Relaxed structures: amorphous Al40Sn31Zn29 oxide

A learned potential made each cell by melting and quenching, and DFT then relaxed it at 0 K.

A cell of the glass, with its volume free (Al16O60Sn12Zn12), relaxed in r2SCAN+rVV10:
100
Lattice="10.5729 0 0 0 10.5729 0 0 0 10.5729" pbc="T T T"
O 5.213 9.458 0.043
Sn 1.18 6.071 0.108
O 0.87 2.309 0.163
Sn 1.343 9.336 0.206
O 4.248 2.18 0.432
Sn 4.517 7.735 0.42
Zn 8.339 5.383 0.563
Al 9.054 8.347 0.798
O 8.51 1.856 0.868
O 2.433 4.654 0.878
O 10.009 9.938 0.918
O 4.879 5.823 1.21
Al 7.323 0.576 1.269
O 7.573 9.391 1.345
Zn 10.125 2.75 1.506
O 8.873 4.354 2.206
O 1.021 6.179 2.219
Zn 4.7 2.555 2.327
O 1.499 9.162 2.266
O 4.234 8.006 2.422
O 6.284 1.312 2.531
O 9.253 7.734 2.553
O 2.825 2.944 2.733
Al 2.104 4.6 2.664
O 0.37 1.42 2.849
Al 4.826 6.372 2.988
O 6.654 6.751 3.02
Sn 10.342 10.119 2.972
Sn 7.401 8.584 3.192
Sn 9.899 5.776 3.317
Al 1.997 1.633 3.473
Zn 7.505 3.736 3.519
O 3.254 0.37 3.634
O 3.374 5.385 3.572
Al 3.979 9.332 3.596
O 8.396 10.341 3.649
O 5.564 3.757 3.68
O 0.663 4.192 3.772
Zn 1.504 7.858 3.82
O 5.738 9.594 3.945
Sn 6.614 0.793 4.467
O 8.324 5.298 4.578
O 0.492 9.578 4.747
Al 4.442 4.589 4.803
O 5.185 6.205 4.845
O 0.184 6.765 4.835
O 3.14 8.337 4.773
O 7.832 2.315 4.896
Al 6.922 6.349 4.893
O 1.805 2.13 5.183
O 7.627 7.972 5.159
Al 0.882 3.589 5.447
Zn 3.27 0.947 5.621
O 5.149 1.222 5.807
O 9.876 3.518 6.291
O 7.48 0.04 6.382
O 4.045 3.912 6.374
O 1.614 4.932 6.382
Zn 8.63 5.018 6.517
Al 0.62 6.428 6.501
Al 3.215 8.162 6.517
Al 8.014 8.921 6.578
Sn 8.636 1.935 6.716
O 6.854 5.714 6.672
Sn 0.576 9.688 6.765
O 2.6 10.18 6.887
O 10.248 0.879 7.029
O 1.528 7.842 6.987
O 4.819 8.745 6.988
O 3.731 6.508 7.25
O 9.57 8.642 7.244
Zn 5.653 10.427 7.292
Zn 5.033 2.621 7.418
Al 3.052 4.881 7.587
O 9.886 5.976 7.64
Sn 5.674 7.035 7.603
O 6.956 2.512 7.798
O 7.216 8.231 7.971
O 2.159 2.112 8.42
Al 2.68 0.404 8.528
O 4.49 0.853 8.482
Zn 10.445 4.302 8.638
O 9.297 2.658 8.728
Zn 8.969 7.383 8.743
O 0.972 10.141 8.868
O 4.207 4.138 9.046
O 1.766 4.902 8.95
Zn 0.258 1.45 9.057
O 5.357 6.605 9.499
Sn 7.571 2.529 9.758
Sn 2.622 3.104 10.162
Al 5.255 4.993 10.235
Al 4.702 0.543 10.279
O 6.49 0.951 10.295
O 2.905 10.567 10.294
O 6.853 4.265 10.363
O 0.024 7.769 10.371
O 10.12 4.921 10.465
O 8.116 7.148 10.479
O 2.578 7.619 10.468

A cell of the glass, with its volume free (Al16O61Sn13Zn11), relaxed in r2SCAN+rVV10:
101
Lattice="10.5829 0 0 0 10.5829 0 0 0 10.5829" pbc="T T T"
O 7.599 8.6 0.048
O 7.378 1.312 0.115
Zn 9.465 9.053 0.072
Zn 6.235 9.869 0.238
O 9.059 3.729 0.289
O 4.259 9.914 0.256
Al 0.297 3.571 0.39
O 2.808 7.337 0.404
O 9.668 0.198 1.038
Al 0.872 0.756 0.989
Zn 3.409 3.604 1.043
O 2.52 1.594 1.127
O 1.606 4.68 1.231
O 6.403 4.057 1.266
Sn 6.134 2.117 1.605
Al 5.688 6.473 1.604
Sn 3.325 8.811 1.667
O 0.214 2.366 1.825
Sn 8.181 4.396 1.974
O 1.427 9.85 2.005
O 4.336 5.436 2.106
O 6.42 0.188 2.165
O 5.2 8.089 2.331
O 7.392 6.279 2.381
Zn 8.431 0.334 2.484
O 4.407 2.69 2.563
O 8.08 2.471 2.759
Zn 1.078 5.628 2.843
O 9.852 4.723 3.031
O 10.306 7.509 3.028
Zn 2.91 1.347 3.063
O 2.383 7.705 3.165
O 3.797 10.184 3.241
Al 0.943 8.764 3.304
Sn 10.155 2.726 3.679
Sn 8.469 7.353 3.702
Sn 5.647 9.586 3.732
Sn 4.448 4.383 3.801
O 7.728 9.194 3.751
O 1.483 2.251 4.178
O 2.478 5.183 4.241
O 9.526 0.863 4.341
Al 3.242 6.81 4.385
O 6.283 3.916 4.502
O 4.892 6.252 4.619
O 6.315 0.612 4.82
O 0.886 9.494 4.838
O 3.918 2.759 5.098
Al 8.03 0.47 5.302
O 8.276 6.337 5.324
O 9.722 3.621 5.453
O 5.256 8.789 5.588
Al 2.289 2.406 5.731
Sn 5.848 2.411 5.657
Al 0.097 0.124 5.819
O 2.657 7.332 5.926
Al 9.394 5.249 6.089
O 8.927 9.922 6.227
O 7.731 1.947 6.274
O 2.023 0.776 6.371
Zn 5.544 6.453 6.39
Zn 2.224 9.18 6.355
O 0.199 6.072 6.816
O 2.008 3.676 6.929
O 10.374 1.544 6.996
Al 9.106 2.759 7.036
Sn 2.249 5.675 6.955
O 4.253 5.259 7.377
O 5.099 2.202 7.453
Sn 5.208 9.216 7.538
O 0.555 9.613 7.467
O 8.824 4.48 7.583
Al 9.385 9.358 7.798
O 6.131 7.484 7.965
O 3.329 9.256 8.001
Zn 3.57 3.366 8.225
O 8.781 7.789 8.185
Sn 1.158 0.851 8.375
O 6.263 10.468 8.627
O 8.445 2.378 8.743
O 1.957 6.621 8.683
Sn 10.214 6.449 8.835
O 2.879 1.702 8.89
Sn 6.345 1.919 8.989
O 6.455 3.949 9.086
O 9.327 10.447 9.116
Al 8.191 4.209 9.281
Zn 5.085 5.35 9.294
Al 7.29 7.31 9.448
Zn 2.065 8.498 9.476
O 0.552 4.837 9.663
O 8.395 5.918 9.734
O 3.416 4.524 9.909
O 0.249 1.951 10.002
Al 9.094 1.287 10.105
O 1.696 10.386 10.071
O 0.206 7.811 10.168
Al 2.13 5.74 10.321
Al 3.397 0.836 10.35
O 4.91 1.901 10.502
O 5.889 6.628 10.455

A cell of the glass, with its volume free (Al16O60Sn12Zn12), relaxed in r2SCAN+rVV10:
100
Lattice="10.5891 0 0 0 10.5891 0 0 0 10.5891" pbc="T T T"
O 3.41 6.139 0.105
O 8.639 0.917 0.169
O 0.887 7.195 0.423
O 3.612 1.15 0.506
Sn 9.456 7.704 0.9
O 7.777 8.909 0.93
Sn 5.447 1.937 0.996
Al 2.584 2.659 1.014
O 1.091 1.582 1.078
O 7.117 3.076 1.213
O 4.22 3.45 1.214
Zn 4.887 5.278 1.338
Zn 1.334 10.346 1.617
Sn 10.398 3.009 1.713
O 6.227 0.363 1.842
Sn 2.365 6.899 1.835
Sn 8.214 0.034 1.968
O 6.502 5.896 2.091
O 3.775 8.198 2.113
O 10.146 9.412 2.063
O 1.665 3.619 2.415
O 9.359 4.465 2.632
O 9.316 1.624 2.712
O 3.478 5.54 2.74
Zn 7.288 4.217 2.815
O 8.797 7.288 2.815
O 0.855 7.204 3.171
O 2.626 10.424 3.155
Al 6.913 6.968 3.423
Sn 4.348 9.393 3.533
O 6.323 8.667 3.584
O 5.599 3.681 3.816
Al 10.364 8.675 3.763
Sn 9.951 5.916 3.964
Al 4.464 5.025 4.108
O 8.344 10.375 4.064
Al 1.974 3.52 4.2
Al 9.772 0.994 4.331
O 5.344 0.262 4.472
O 0.735 2.081 4.534
O 5.459 6.406 4.537
O 0.347 10.215 4.485
Al 1.942 0.678 4.55
O 3.098 2.123 4.637
O 7.993 5.703 4.635
Zn 5.068 2.154 4.895
O 0.515 4.549 4.909
Al 6.831 9.936 4.947
O 3.112 4.642 5.177
O 9.943 7.622 5.154
O 3.869 8.669 5.456
O 9.242 2.055 5.638
Al 10.56 3.227 6.042
O 6.9 8.548 6.113
O 2.303 0.095 6.232
Sn 5.298 7.392 6.258
O 6.895 0.565 6.404
O 6.888 3.38 6.413
Sn 7.835 5.107 6.543
Al 7.879 1.982 6.649
Zn 8.789 8.155 6.64
Zn 2.887 1.946 6.822
Zn 2.336 4.926 6.911
O 4.75 2.12 7.052
O 9.556 4.248 7.141
Al 3.104 9.225 7.103
O 9.33 9.894 7.122
Zn 0.601 10.247 7.082
O 1.346 3.025 7.172
O 6.093 5.844 7.205
O 8.558 6.583 7.81
O 4.127 7.866 7.781
Zn 5.435 3.915 7.851
O 1.612 8.716 7.949
Sn 5.722 0.641 8.07
O 8.328 1.791 8.314
O 3.78 4.695 8.27
O 3.864 10.462 8.361
O 1.382 5.774 8.483
O 0.349 0.737 8.744
Zn 10.132 5.498 8.728
O 7.033 9.933 8.987
Sn 9.09 10.543 9.01
O 7.161 4.43 9.059
Zn 0.741 2.513 9.169
Al 7.553 6.138 9.279
Al 2.625 5.029 9.507
O 5.986 1.95 9.613
Zn 4.424 7.376 9.585
Al 1.061 8.441 9.59
O 6.361 7.221 9.828
O 9.911 8.801 9.76
Sn 7.952 2.833 9.992
Al 3.521 10.266 10.146
O 2.002 3.567 10.201
O 8.971 6.146 10.34
Al 6.497 8.896 10.33
O 9.852 3.426 10.36
O 4.819 9.193 10.474
O 2.037 9.506 10.576

A cell of the glass, with its volume free (Al16O59Sn12Zn11), relaxed in r2SCAN+rVV10:
98
Lattice="10.5382 0 0 0 10.5382 0 0 0 10.5382" pbc="T T T"
Al 4.898 9.127 0.066
O 3.363 10.043 0.156
Zn 7.186 1.273 0.346
Al 1.25 5.891 0.311
O 8.993 7.945 0.309
O 6.516 6.119 0.401
Zn 4.204 1.385 0.521
O 4.316 3.278 0.639
O 3.885 6.23 0.767
O 1.854 4.249 0.943
O 7.216 3.076 1.16
Sn 1.558 10.241 1.293
O 10.095 10.181 1.317
O 10.133 2.725 1.447
O 1.014 7.143 1.471
Al 3.529 4.652 1.719
O 8.779 5.748 1.73
Al 5.499 6.659 1.747
O 5.403 8.53 1.667
O 7.279 0.135 1.845
Sn 8.721 3.879 2.185
Zn 9.732 7.397 2.19
O 5.176 4.909 2.396
O 4.55 0.693 2.481
Zn 1.235 3.088 2.559
O 2.378 9.1 2.622
Al 5.85 10.036 2.606
O 1.647 1.178 2.753
Zn 8.89 10.379 2.806
O 2.483 5.577 3.033
Al 2.082 7.414 2.975
O 6.426 6.649 3.437
Al 3.288 1.241 3.557
O 8.923 8.517 3.557
O 3.143 3.031 3.657
O 10.368 4.146 3.754
O 7.64 3.918 3.898
Al 6.13 4.898 3.854
O 0.582 7.033 4.042
Al 1.099 5.367 4.197
O 8.701 1.298 4.255
O 6.378 9.71 4.278
Zn 0.735 0.914 4.553
O 3.193 7.732 4.585
Sn 7.308 7.887 4.738
O 0.513 9.645 4.859
O 2.851 0.475 5.054
O 4.972 4.726 5.142
Al 10.089 8.155 5.118
Sn 9.103 3.079 5.239
Al 3.452 3.869 5.196
O 8.873 6.771 5.486
O 0.458 2.485 5.644
O 2.114 5.035 5.597
Zn 4.365 6.534 5.583
Sn 7.39 0.357 5.671
Sn 2.328 9.177 5.652
O 8.543 9.222 5.977
O 6.018 7.41 6.164
O 5.953 1.607 6.255
O 3.209 2.841 6.575
O 8.182 4.223 6.561
O 0.895 7.921 6.586
O 8.68 1.51 6.846
Al 1.552 2.489 7.02
Al 8.886 5.82 6.966
O 10.494 5.227 7.185
Sn 1.619 6.192 7.356
O 3.577 6.622 7.414
O 3.285 9.542 7.443
O 6.45 9.822 7.433
Zn 4.992 8.359 7.503
O 0.977 0.853 7.637
Zn 8.048 8.715 7.864
Sn 5.569 0.935 8.127
Al 9.771 0.887 8.093
Zn 8.064 3.111 8.189
O 8.415 6.911 8.28
O 1.617 3.453 8.511
Zn 3.606 3.454 8.461
O 3.781 1.468 8.815
Sn 2.317 0.004 8.936
O 9.079 10.046 8.901
O 4.733 4.846 9.009
O 9.586 2.235 9.184
O 6.52 2.335 9.182
O 7.725 4.553 9.37
O 2.094 6.299 9.363
Al 3.908 6.395 9.398
O 4.82 7.919 9.384
O 1.023 9.313 9.888
O 5.765 0.042 10.071
Sn 0.519 3.126 10.177
O 10.328 5.121 10.183
Sn 8.478 6.156 10.212
Al 9.841 9.333 10.309
Sn 6.03 4.145 10.403
O 1.629 1.359 10.485

A cell of the glass, with its volume free (Al16O62Sn13Zn12), relaxed in r2SCAN+rVV10:
103
Lattice="10.7622 0 0 0 10.7622 0 0 0 10.7622" pbc="T T T"
Sn 8.687 9.016 0.041
Al 10.751 0.989 0.397
Al 8.188 1.915 0.382
O 10.043 2.582 0.365
O 9.108 0.213 0.671
O 6.481 1.151 0.669
O 9.451 5.379 0.821
O 10.453 8.587 0.826
O 3.061 9.737 0.788
Al 3.482 3.722 1.029
O 4.18 7.221 0.954
O 2.486 2.268 1.093
O 5.143 3.326 1.485
Sn 6.154 7.354 1.469
Zn 1.233 9.338 1.738
O 1.612 7.431 1.796
O 8.074 7.9 1.755
O 0.707 0.387 1.945
Sn 10.387 6.873 1.851
Al 5.572 1.745 2.12
Sn 9.764 3.745 2.077
O 5.782 9.161 2.138
O 8.393 2.264 2.22
O 2.78 4.821 2.178
Al 4.183 9.717 2.262
O 4.171 0.688 2.502
Zn 9.458 0.757 2.815
Sn 3.219 6.696 2.773
Sn 2.2 1.466 2.949
O 0.199 5.18 2.855
O 5.282 6.358 3.099
O 0.473 2.684 3.179
O 8.457 4.667 3.487
O 3.262 8.761 3.471
O 9.832 7.405 3.669
Zn 8.111 8.757 3.663
O 6.293 1.929 3.757
Zn 6.992 3.652 4.023
Sn 1.604 4.258 4.002
O 3.158 2.875 4.089
O 9.417 10.206 4.069
O 2.06 0.315 4.523
Al 9.031 6.048 4.474
O 2.352 6.07 4.502
O 7.522 6.995 4.693
Al 5.902 6.35 4.763
O 6.623 9.787 4.775
Al 2.46 9.448 4.937
O 0.925 8.705 5.312
Sn 6.38 0.825 5.444
O 6.054 4.712 5.44
Al 10.237 9.674 5.522
O 10.149 5.459 5.7
Zn 0.903 6.823 5.722
O 1.393 3.364 5.796
O 5.008 7.378 5.804
Al 3.033 2.525 5.926
O 4.557 1.402 5.965
Zn 6.794 8.508 6.196
O 7.834 1.625 6.518
O 8.922 8.945 6.452
O 3.376 9.297 6.472
O 10.592 0.148 6.795
Zn 0.456 1.963 6.751
O 3.715 3.853 6.936
Al 5.342 4.53 7.041
O 2.356 6.762 7.233
Al 3.931 7.593 7.165
O 2.386 1.41 7.255
O 9.869 3.135 7.447
Zn 8.654 0.047 7.458
Sn 3.93 0.173 7.467
Al 10.159 4.97 7.452
O 5.982 10.536 7.595
O 10.36 6.955 7.709
O 7.228 7.502 7.715
O 4.728 5.919 8.02
Al 8.907 7.921 8.053
Sn 8.055 3.03 8.234
O 6.148 3.497 8.186
O 0.936 4.944 8.359
Sn 2.929 4.902 8.505
O 8.634 5.011 8.472
Zn 0.465 10.116 8.504
Al 1.111 6.893 8.567
O 4.332 8.37 8.806
O 9.273 9.552 8.903
Zn 6.016 7.241 9.103
O 1.435 8.591 9.13
O 7.932 1.263 9.285
O 4.269 0.623 9.421
Sn 6.212 0.16 9.633
O 8.789 7.23 9.821
O 1.009 0.589 9.855
O 2.256 6.327 9.886
O 3.811 3.999 10.068
Al 8.314 5.517 10.183
Zn 5.792 3.995 10.349
Sn 3.018 8.114 10.312
O 6.707 9.118 10.274
O 7.721 3.604 10.43
Zn 2.768 0.848 10.566
O 6.547 6.029 10.676

A cell of the glass, with its volume free (Al16O60Sn12Zn12), relaxed in r2SCAN+rVV10:
100
Lattice="10.5521 0 0 0 10.5521 0 0 0 10.5521" pbc="T T T"
Al 6.391 7.413 0.013
Zn 4.076 4.979 0.255
O 8.962 3.95 0.424
Sn 7.153 4.733 0.456
O 7.142 9.048 0.516
O 2.697 3.731 0.582
O 2.977 6.735 0.701
Sn 3.185 10.387 0.69
Zn 9.087 9.427 0.779
O 0.522 5.331 0.964
Sn 1.043 7.302 1.271
O 4.533 9.121 1.273
Zn 5.455 2.103 1.514
O 5.53 4.074 1.647
O 1.662 9.353 1.628
O 5.937 6.655 1.657
O 3.561 1.265 2.025
O 0.442 2.584 2.078
Sn 9.756 4.248 2.233
Zn 6.26 9.63 2.218
Zn 2.37 3.052 2.267
Sn 4.143 7.388 2.269
O 7.942 5.166 2.446
O 9.468 9.918 2.676
O 6.363 0.915 2.751
O 10.242 7.317 2.814
O 8.628 2.485 3.155
O 2.31 7.472 3.158
Sn 10.187 1.175 3.27
Sn 6.154 5.22 3.342
O 5.572 8.237 3.501
Al 1.875 9.231 3.487
O 4.185 5.701 3.634
O 1.478 0.457 3.731
Al 3.241 0.987 3.879
Al 7.107 1.98 3.944
O 0.13 4.696 3.944
O 3.03 2.775 4.007
Al 9.618 8.558 4.017
O 3.506 9.784 3.972
O 5.937 3.342 4.177
Zn 0.949 6.501 4.305
O 0.728 8.751 4.769
Al 4.848 9.063 4.827
Al 4.432 2.941 5.032
O 10.45 1.863 5.205
O 8.703 7.351 5.171
O 9.031 9.876 5.217
O 4.523 1.207 5.308
Al 10.264 3.614 5.257
O 6.251 5.866 5.299
O 7.252 1.558 5.627
O 8.569 3.94 5.634
Sn 3.995 6.026 5.634
O 6.264 9.632 5.622
Zn 0.292 10.395 5.818
O 1.952 6.046 5.886
O 4.027 8.001 5.929
O 3.996 4.073 6.275
Sn 8.101 5.762 6.365
Al 5.887 0.594 6.54
Sn 7.897 8.838 6.484
O 0.527 4.034 6.735
Al 7.602 2.784 6.906
Al 1.139 6.045 7.495
O 4.496 10.116 7.501
O 6.002 2.041 7.627
O 7.468 7.226 7.635
O 0.278 0.337 7.696
O 2.445 2.313 7.706
O 7.309 4.401 7.695
O 4.165 6.163 7.672
Sn 0.417 2.375 7.801
O 9.933 6.241 7.781
O 8.896 2.012 7.934
Al 3.173 3.935 7.877
O 7.291 10.34 7.856
Sn 3.842 8.185 7.999
O 1.872 7.704 8.06
Zn 3.257 0.747 8.25
Zn 5.72 5.229 8.187
O 9.349 8.913 8.156
Al 9.012 0.175 8.38
O 1.916 4.94 8.723
Zn 0.775 9.105 8.877
O 4.445 3.706 9.04
Al 9.063 7.276 8.965
Al 5.506 2.355 9.253
O 5.299 8.247 9.358
O 2.438 10.008 9.463
Zn 6.143 10.002 9.498
O 0.369 2.85 9.697
O 5.7 5.735 10.017
O 9.163 0.377 10.114
O 4.795 0.908 10.056
Zn 8.936 2.243 10.209
O 7.998 6.601 10.226
O 6.801 2.737 10.348
Al 1.273 4.239 10.275
O 10.351 8.026 10.335
